Relaxed structures from a DFT study of AlMe2Cl adsorbed on hydroxylated monoclinic HfO2(-111), with 2.3 terminal OH, 2.3 bridging OH and 2.3 H2O per nm²

They can include metastable forms and reference structures, such as a clean host or a free molecule. Learned potentials proposed many of the starting structures, and made any amorphous part.

A slab (AlC2ClH30Hf36O84), relaxed in r2SCAN+rVV10 with the first 54 atoms held:
154
Lattice="11.8704 0 0 -4.9449 11.0328 0 0 0 32" pbc="T T F"
H 5.781 0.335 5.001
H 0.175 4.016 5.002
H 6.436 7.677 5
H 2.74 1.61 5.149
H 3.403 8.965 5.148
O 3.085 2.509 5.249
H 2.27 3.106 5.204
H 9.008 5.277 5.155
O -2.521 6.178 5.25
H 8.532 6.772 5.204
O 3.746 9.864 5.249
H 2.93 10.46 5.204
O 6.57 0.337 5.549
O 7.226 7.679 5.548
O 0.965 4.016 5.55
H 7.351 2.435 5.778
H 1.745 6.111 5.779
H -3.86 9.795 5.774
O 7.866 3.129 6.224
O 2.26 6.805 6.224
O -3.345 10.486 6.223
O 10.631 0.476 6.784
O 5.026 4.154 6.785
O -0.58 7.831 6.784
O 4.208 0.469 6.934
O -1.397 4.146 6.936
O 4.867 7.824 6.936
Hf 9.511 2.274 7.338
Hf 3.906 5.952 7.338
Hf -1.699 9.63 7.337
Hf 3.778 2.548 7.42
Hf -1.828 6.225 7.42
Hf 4.438 9.903 7.42
O 8.237 0.675 7.487
O 2.632 4.353 7.487
O -2.974 8.031 7.483
Hf 6.253 0.118 7.598
O 1.75 1.951 7.561
Hf 0.649 3.796 7.598
O 8.016 5.628 7.565
Hf 6.913 7.473 7.598
O 2.41 9.307 7.561
Hf 0.501 0.396 7.899
Hf 6.766 4.074 7.9
Hf 1.161 7.751 7.899
O 5.815 2.093 8.199
O 0.21 5.771 8.199
O 6.476 9.449 8.198
O -0.583 2.231 8.48
O 5.682 5.909 8.48
O 0.077 9.586 8.479
O 8.479 3.11 8.806
O 2.873 6.789 8.806
O -2.731 10.466 8.805
O 3.747 2.858 9.453
O -1.862 6.534 9.462
O 4.404 10.221 9.457
O 6.623 0.161 9.838
O 1.016 3.858 9.846
O 7.284 7.519 9.838
O 0.198 0.295 10.027
O 6.469 3.972 10.023
O 0.866 7.648 10.021
Hf 5.471 1.991 10.356
Hf -0.151 5.676 10.354
Hf 6.126 9.354 10.356
O 4.861 7.766 10.547
O 4.205 0.413 10.58
O -1.406 4.093 10.58
Hf 5.999 5.975 10.612
Hf 0.392 9.654 10.62
Hf -0.267 2.306 10.652
Hf 8.515 3.485 10.817
O 4.043 5.366 10.842
Hf 2.914 7.184 10.796
O -1.56 9.039 10.822
Hf -2.704 10.846 10.804
O 9.659 1.677 10.857
Hf 8.394 0.093 11.043
Hf 2.795 3.77 11.025
Hf -2.821 7.466 11.046
O 1.773 1.815 11.369
O 8.034 5.489 11.385
O 2.421 9.168 11.39
O 7.24 1.938 11.565
O 1.627 5.633 11.595
O -3.975 9.296 11.563
O 4.5 2.888 11.93
O -1.085 6.587 11.952
O 5.131 10.19 11.951
O 6.037 6.418 12.619
O 0.422 10.026 12.637
O -0.223 2.732 12.658
O 3.244 7.257 12.918
O -2.341 10.912 12.928
O 8.864 3.573 12.963
O 8.03 0.007 13.198
O 2.447 3.686 13.173
O -3.177 7.39 13.185
Hf 1.488 1.7 13.496
Hf 7.749 5.394 13.494
Hf 2.153 9.077 13.525
O 0.195 0.144 13.617
O 6.478 3.836 13.714
Hf 2.004 5.664 13.712
Hf 7.614 1.994 13.791
Hf -3.592 9.372 13.797
O 0.92 7.501 13.904
O 5.632 1.426 13.962
Hf 4.476 3.231 13.96
O 0.056 5.101 14.039
Hf -1.121 6.928 13.974
Hf 5.149 10.607 13.977
Hf 5 7.209 14.105
O 6.332 8.779 14.106
Hf -0.603 10.873 14.114
Hf -1.266 3.527 14.207
O 9.648 1.613 14.419
O 3.973 5.343 14.471
O -1.537 8.956 14.452
O 3.237 1.643 14.62
O -2.395 5.373 14.59
O 3.886 8.984 14.638
O 0.427 2.496 15.146
O 6.565 6.187 15.19
O 1.052 10.005 15.213
H 1.575 10.671 15.682
O 7.348 2.002 15.846
O -3.648 9.933 15.788
H 0.87 2.92 15.886
H 7.074 6.637 15.877
O 1.748 5.576 15.962
O 5.208 3.414 16.095
H 5.533 4.329 16.105
O 5.857 10.813 16.106
H 10.92 0.736 16.206
H 6.051 2.843 16.154
H 0.907 6.035 16.219
O -0.621 6.843 16.211
H 6.801 10.433 16.152
H 8.13 2.109 16.397
H -0.354 7.751 16.408
H -2.967 9.648 16.398
H 2.458 5.801 16.57
Cl -1.542 3.788 16.955
H 8.306 7.468 16.985
H 7.767 5.877 17.585
Al -1.53 5.988 17.562
C 8.506 6.674 17.716
H 8.315 7.115 18.699
H 0.628 5.569 18.926
C -0.342 6.04 19.117
H -0.14 7.063 19.454
H -0.775 5.513 19.973

A slab (AlC2ClH30Hf36O84), relaxed in r2SCAN+rVV10 with the first 54 atoms held:
154
Lattice="11.8704 0 0 -4.9449 11.0328 0 0 0 32" pbc="T T F"
H 5.781 0.335 5.001
H 0.175 4.016 5.002
H 6.436 7.677 5
H 2.74 1.61 5.149
H 3.403 8.965 5.148
O 3.085 2.509 5.249
H 2.27 3.106 5.204
H 9.008 5.277 5.155
O -2.521 6.178 5.25
H 8.532 6.772 5.204
O 3.746 9.864 5.249
H 2.93 10.46 5.204
O 6.57 0.337 5.549
O 7.226 7.679 5.548
O 0.965 4.016 5.55
H 7.351 2.435 5.778
H 1.745 6.111 5.779
H -3.86 9.795 5.774
O 7.866 3.129 6.224
O 2.26 6.805 6.224
O -3.345 10.486 6.223
O 10.631 0.476 6.784
O 5.026 4.154 6.785
O -0.58 7.831 6.784
O 4.208 0.469 6.934
O -1.397 4.146 6.936
O 4.867 7.824 6.936
Hf 9.511 2.274 7.338
Hf 3.906 5.952 7.338
Hf -1.699 9.63 7.337
Hf 3.778 2.548 7.42
Hf -1.828 6.225 7.42
Hf 4.438 9.903 7.42
O 8.237 0.675 7.487
O 2.632 4.353 7.487
O -2.974 8.031 7.483
Hf 6.253 0.118 7.598
O 1.75 1.951 7.561
Hf 0.649 3.796 7.598
O 8.016 5.628 7.565
Hf 6.913 7.473 7.598
O 2.41 9.307 7.561
Hf 0.501 0.396 7.899
Hf 6.766 4.074 7.9
Hf 1.161 7.751 7.899
O 5.815 2.093 8.199
O 0.21 5.771 8.199
O 6.476 9.449 8.198
O -0.583 2.231 8.48
O 5.682 5.909 8.48
O 0.077 9.586 8.479
O 8.479 3.11 8.806
O 2.873 6.789 8.806
O -2.731 10.466 8.805
O 3.747 2.857 9.453
O -1.863 6.534 9.462
O 4.404 10.22 9.457
O 6.623 0.161 9.838
O 1.015 3.858 9.846
O 7.284 7.518 9.838
O 0.198 0.295 10.027
O 6.469 3.972 10.023
O 0.866 7.648 10.021
Hf 5.471 1.99 10.356
Hf -0.151 5.676 10.354
Hf 6.126 9.354 10.357
O 4.861 7.766 10.548
O 4.205 0.413 10.582
O -1.406 4.093 10.581
Hf 5.999 5.974 10.612
Hf 0.392 9.653 10.62
Hf -0.267 2.305 10.652
Hf 8.515 3.485 10.817
O 4.043 5.366 10.841
Hf 2.914 7.184 10.797
O -1.56 9.038 10.822
Hf -2.704 10.845 10.804
O 9.658 1.677 10.856
Hf 8.394 0.093 11.043
Hf 2.795 3.769 11.025
Hf -2.821 7.466 11.046
O 1.773 1.814 11.369
O 8.034 5.488 11.386
O 2.421 9.167 11.39
O 7.24 1.938 11.565
O 1.627 5.632 11.595
O -3.975 9.296 11.563
O 4.5 2.889 11.93
O 5.132 10.192 11.95
O -1.085 6.587 11.952
O 6.035 6.414 12.619
O 0.422 10.023 12.637
O -0.223 2.729 12.658
O 3.243 7.255 12.918
O -2.343 10.911 12.929
O 8.864 3.571 12.963
O 8.03 0.005 13.197
O 2.447 3.685 13.173
O -3.178 7.389 13.186
Hf 1.488 1.699 13.496
Hf 7.748 5.393 13.495
Hf 2.152 9.075 13.526
O 0.196 0.143 13.623
O 6.479 3.834 13.718
Hf 2.003 5.663 13.712
Hf 7.614 1.992 13.791
Hf -3.593 9.37 13.799
O 0.919 7.5 13.905
O 5.63 1.425 13.958
Hf 4.476 3.23 13.96
O 0.055 5.1 14.039
Hf -1.123 6.927 13.975
Hf 5.148 10.606 13.977
Hf 4.999 7.208 14.104
O 6.33 8.777 14.1
Hf -0.604 10.872 14.114
Hf -1.266 3.526 14.208
O 9.647 1.612 14.42
O 3.972 5.341 14.473
O -1.538 8.957 14.453
O 3.236 1.641 14.621
O -2.395 5.371 14.591
O 3.885 8.983 14.638
O 0.428 2.497 15.146
O 6.566 6.188 15.19
O 1.053 10.007 15.212
H 1.575 10.676 15.678
O 7.343 1.988 15.846
O -3.661 9.904 15.795
H 0.869 2.92 15.887
H 7.075 6.638 15.876
O 1.746 5.576 15.963
O 5.208 3.409 16.096
H 5.536 4.323 16.107
O 5.852 10.806 16.108
H 10.919 0.728 16.21
H 6.048 2.835 16.154
H 0.905 6.035 16.219
O -0.627 6.841 16.212
H 6.793 10.42 16.158
H 8.125 2.094 16.397
H -0.363 7.749 16.413
H -2.973 9.629 16.403
H 2.457 5.802 16.57
Cl -1.542 3.782 16.954
H 8.291 7.454 17.004
H 7.768 5.852 17.586
Al -1.531 5.982 17.564
C 8.501 6.653 17.726
H 8.308 7.082 18.714
H 0.631 5.568 18.925
C -0.338 6.042 19.115
H -0.134 7.067 19.442
H -0.768 5.523 19.977

A slab (AlC2ClH30Hf36O84), relaxed in r2SCAN+rVV10 with the first 54 atoms held:
154
Lattice="11.8704 0 0 -4.9449 11.0328 0 0 0 32" pbc="T T F"
H 5.781 0.335 5.001
H 0.175 4.016 5.002
H 6.436 7.677 5
H 2.74 1.61 5.149
H 3.403 8.965 5.148
O 3.085 2.509 5.249
H 2.27 3.106 5.204
H 9.008 5.277 5.155
O -2.521 6.178 5.25
H 8.532 6.772 5.204
O 3.746 9.864 5.249
H 2.93 10.46 5.204
O 6.57 0.337 5.549
O 7.226 7.679 5.548
O 0.965 4.016 5.55
H 7.351 2.435 5.778
H 1.745 6.111 5.779
H -3.86 9.795 5.774
O 7.866 3.129 6.224
O 2.26 6.805 6.224
O -3.345 10.486 6.223
O 10.631 0.476 6.784
O 5.026 4.154 6.785
O -0.58 7.831 6.784
O 4.208 0.469 6.934
O -1.397 4.146 6.936
O 4.867 7.824 6.936
Hf 9.511 2.274 7.338
Hf 3.906 5.952 7.338
Hf -1.699 9.63 7.337
Hf 3.778 2.548 7.42
Hf -1.828 6.225 7.42
Hf 4.438 9.903 7.42
O 8.237 0.675 7.487
O 2.632 4.353 7.487
O -2.974 8.031 7.483
Hf 6.253 0.118 7.598
O 1.75 1.951 7.561
Hf 0.649 3.796 7.598
O 8.016 5.628 7.565
Hf 6.913 7.473 7.598
O 2.41 9.307 7.561
Hf 0.501 0.396 7.899
Hf 6.766 4.074 7.9
Hf 1.161 7.751 7.899
O 5.815 2.093 8.199
O 0.21 5.771 8.199
O 6.476 9.449 8.198
O -0.583 2.231 8.48
O 5.682 5.909 8.48
O 0.077 9.586 8.479
O 8.479 3.11 8.806
O 2.873 6.789 8.806
O -2.731 10.466 8.805
O 3.744 2.866 9.457
O -1.858 6.537 9.453
O 4.403 10.211 9.462
O 6.624 0.163 9.837
O 1.018 3.839 9.838
O 7.281 7.536 9.846
O 0.206 0.292 10.021
O 6.463 3.973 10.027
O 0.864 7.65 10.023
Hf 5.466 1.999 10.357
Hf -0.134 5.669 10.355
Hf 6.115 9.353 10.354
O 4.2 0.411 10.546
Hf -0.268 2.299 10.62
O -1.4 4.091 10.581
O 4.86 7.77 10.58
Hf 0.394 9.652 10.612
Hf 5.998 5.983 10.652
O 9.65 1.683 10.823
Hf 8.506 3.491 10.804
Hf 2.91 7.163 10.818
O -1.562 9.044 10.842
Hf -2.691 10.862 10.796
O 4.053 5.355 10.857
Hf 8.39 0.111 11.045
Hf 2.789 3.771 11.043
Hf -2.81 7.447 11.025
O 1.761 1.812 11.39
O 8.038 5.492 11.37
O 2.429 9.166 11.385
O 7.235 1.941 11.563
O 1.635 5.616 11.565
O -3.978 9.31 11.595
O -1.106 6.566 11.931
O 4.471 2.835 11.95
O 5.18 10.264 11.952
O -0.238 2.671 12.637
O 0.432 10.096 12.618
O 6.043 6.409 12.658
O 8.869 3.557 12.929
O -2.361 10.934 12.918
O 3.259 7.25 12.963
O 8.033 0.035 13.185
O 2.425 3.684 13.197
O -3.158 7.363 13.173
Hf 1.492 1.722 13.525
Hf 7.753 5.378 13.496
Hf 2.144 9.072 13.494
O 6.461 3.822 13.617
O 0.874 7.513 13.715
Hf -3.602 9.342 13.712
Hf 7.618 2.017 13.797
Hf 2.009 5.672 13.791
O 0.259 0.146 13.903
Hf 4.489 3.252 13.977
O 0.026 5.104 13.962
Hf -1.129 6.909 13.96
O 6.322 8.778 14.04
Hf 5.144 10.605 13.974
O 5.672 1.423 14.106
Hf -1.264 3.518 14.115
Hf -0.605 10.887 14.104
Hf 4.999 7.205 14.207
O 4.043 5.291 14.419
O 9.673 1.601 14.452
O -1.632 9.021 14.471
O 3.226 1.629 14.637
O -2.368 5.321 14.621
O 3.87 9.05 14.59
O 6.692 6.174 15.146
O 0.392 2.651 15.212
O 0.96 9.864 15.19
H 0.915 3.318 15.681
O 7.562 2.578 15.788
O 1.742 5.677 15.846
H 7.134 6.596 15.889
H 1.468 10.312 15.877
O -3.856 9.258 15.962
O 5.197 3.456 16.107
O -0.395 7.094 16.094
H -0.067 8.008 16.102
H 6.141 3.077 16.152
H 5.312 4.412 16.209
H 0.446 6.521 16.154
H 7.173 9.718 16.218
O 5.644 10.522 16.21
H 10.851 0.399 16.408
H 8.24 2.287 16.398
H 2.524 5.784 16.397
H -3.145 9.485 16.568
H 7.64 0.107 16.979
Cl 4.72 7.466 16.954
H 2.161 9.553 17.593
Al 4.734 9.667 17.562
C 2.899 10.351 17.716
H 2.711 10.8 18.695
H 6.889 9.246 18.934
C 5.92 9.722 19.119
H 6.124 10.746 19.45
H 5.484 9.202 19.978

A slab (AlC2ClH30Hf36O84), relaxed in r2SCAN+rVV10 with the first 54 atoms held:
154
Lattice="11.8704 0 0 -4.9449 11.0328 0 0 0 32" pbc="T T F"
H 5.781 0.335 5.001
H 0.175 4.016 5.002
H 6.436 7.677 5
H 2.74 1.61 5.149
H 3.403 8.965 5.148
O 3.085 2.509 5.249
H 2.27 3.106 5.204
H 9.008 5.277 5.155
O -2.521 6.178 5.25
H 8.532 6.772 5.204
O 3.746 9.864 5.249
H 2.93 10.46 5.204
O 6.57 0.337 5.549
O 7.226 7.679 5.548
O 0.965 4.016 5.55
H 7.351 2.435 5.778
H 1.745 6.111 5.779
H -3.86 9.795 5.774
O 7.866 3.129 6.224
O 2.26 6.805 6.224
O -3.345 10.486 6.223
O 10.631 0.476 6.784
O 5.026 4.154 6.785
O -0.58 7.831 6.784
O 4.208 0.469 6.934
O -1.397 4.146 6.936
O 4.867 7.824 6.936
Hf 9.511 2.274 7.338
Hf 3.906 5.952 7.338
Hf -1.699 9.63 7.337
Hf 3.778 2.548 7.42
Hf -1.828 6.225 7.42
Hf 4.438 9.903 7.42
O 8.237 0.675 7.487
O 2.632 4.353 7.487
O -2.974 8.031 7.483
Hf 6.253 0.118 7.598
O 1.75 1.951 7.561
Hf 0.649 3.796 7.598
O 8.016 5.628 7.565
Hf 6.913 7.473 7.598
O 2.41 9.307 7.561
Hf 0.501 0.396 7.899
Hf 6.766 4.074 7.9
Hf 1.161 7.751 7.899
O 5.815 2.093 8.199
O 0.21 5.771 8.199
O 6.476 9.449 8.198
O -0.583 2.231 8.48
O 5.682 5.909 8.48
O 0.077 9.586 8.479
O 8.479 3.11 8.806
O 2.873 6.789 8.806
O -2.731 10.466 8.805
O 3.745 2.861 9.464
O -1.859 6.548 9.457
O 4.406 10.215 9.453
O 6.622 0.181 9.842
O 1.02 3.844 9.841
O 7.284 7.517 9.838
O 0.203 0.295 10.023
O 6.472 3.972 10.024
O 0.86 7.651 10.024
Hf 5.454 1.999 10.355
Hf -0.14 5.676 10.359
Hf 6.13 9.346 10.356
O -1.405 4.09 10.543
O 4.197 0.415 10.567
Hf -0.265 2.3 10.614
Hf 5.997 5.979 10.627
O 4.863 7.769 10.576
Hf 0.394 9.658 10.63
O 9.649 1.69 10.845
Hf 8.52 3.508 10.8
O 4.046 5.361 10.832
Hf 2.902 7.17 10.805
Hf -2.7 10.843 10.813
O -1.549 9.034 10.859
Hf 8.4 0.095 11.027
Hf -2.815 7.45 11.045
Hf 2.786 3.786 11.052
O 1.765 1.812 11.385
O 8.026 5.494 11.394
O 2.43 9.173 11.374
O 7.234 1.955 11.596
O 1.632 5.621 11.568
O -3.972 9.291 11.564
O 5.158 10.246 11.932
O 4.515 2.894 11.957
O -1.135 6.509 11.953
O -0.227 2.747 12.621
O 6.032 6.368 12.641
O 0.447 10.113 12.631
O 8.861 3.584 12.922
O 3.265 7.25 12.927
O -2.353 10.922 12.942
O 8.047 0.013 13.178
O 2.426 3.705 13.195
O -3.168 7.372 13.205
Hf 1.485 1.721 13.503
Hf 7.76 5.405 13.527
Hf 2.151 9.06 13.5
O 0.848 7.522 13.589
O 0.217 0.156 13.721
Hf 7.617 1.998 13.716
Hf 2.019 5.705 13.793
Hf -3.604 9.351 13.794
O 6.523 3.829 13.872
Hf 4.484 3.247 13.985
Hf -1.112 6.934 13.985
O 6.286 8.784 13.966
Hf 5.136 10.593 13.963
O 5.677 1.425 14.064
Hf -1.249 3.534 14.119
O 0.077 5.114 14.119
Hf 4.992 7.197 14.127
Hf -0.601 10.878 14.135
O 4.072 5.273 14.417
O -1.558 8.998 14.44
O 9.581 1.667 14.475
O 3.227 1.658 14.589
O -2.374 5.311 14.639
O 3.892 9.014 14.62
O 0.321 2.512 15.185
O 6.652 6.32 15.213
O 1.047 9.88 15.176
O 2.024 6.44 15.725
H 7.17 6.982 15.696
H 1.587 10.369 15.805
H 0.855 2.936 15.883
O -3.87 9.316 15.851
O 7.353 1.975 15.973
H 11.145 0.643 16.129
H 0.614 6.823 16.073
O -0.367 7.154 16.08
O 5.864 10.765 16.1
H 6.514 2.462 16.205
O 5.022 3.26 16.202
H -0.287 8.112 16.194
H 6.692 10.184 16.173
H 5.265 4.189 16.333
H 2.444 5.886 16.394
H -3.085 9.354 16.405
H 8.064 2.223 16.572
H 4.676 0.254 16.706
H 2.896 0.422 16.782
C 3.834 0.627 17.308
Cl 2.133 3.663 17.477
Al 4.061 2.569 17.623
H 3.847 0.029 18.224
C 5.008 3.153 19.233
H 5.995 2.686 19.327
H 5.165 4.237 19.263
H 4.458 2.896 20.143
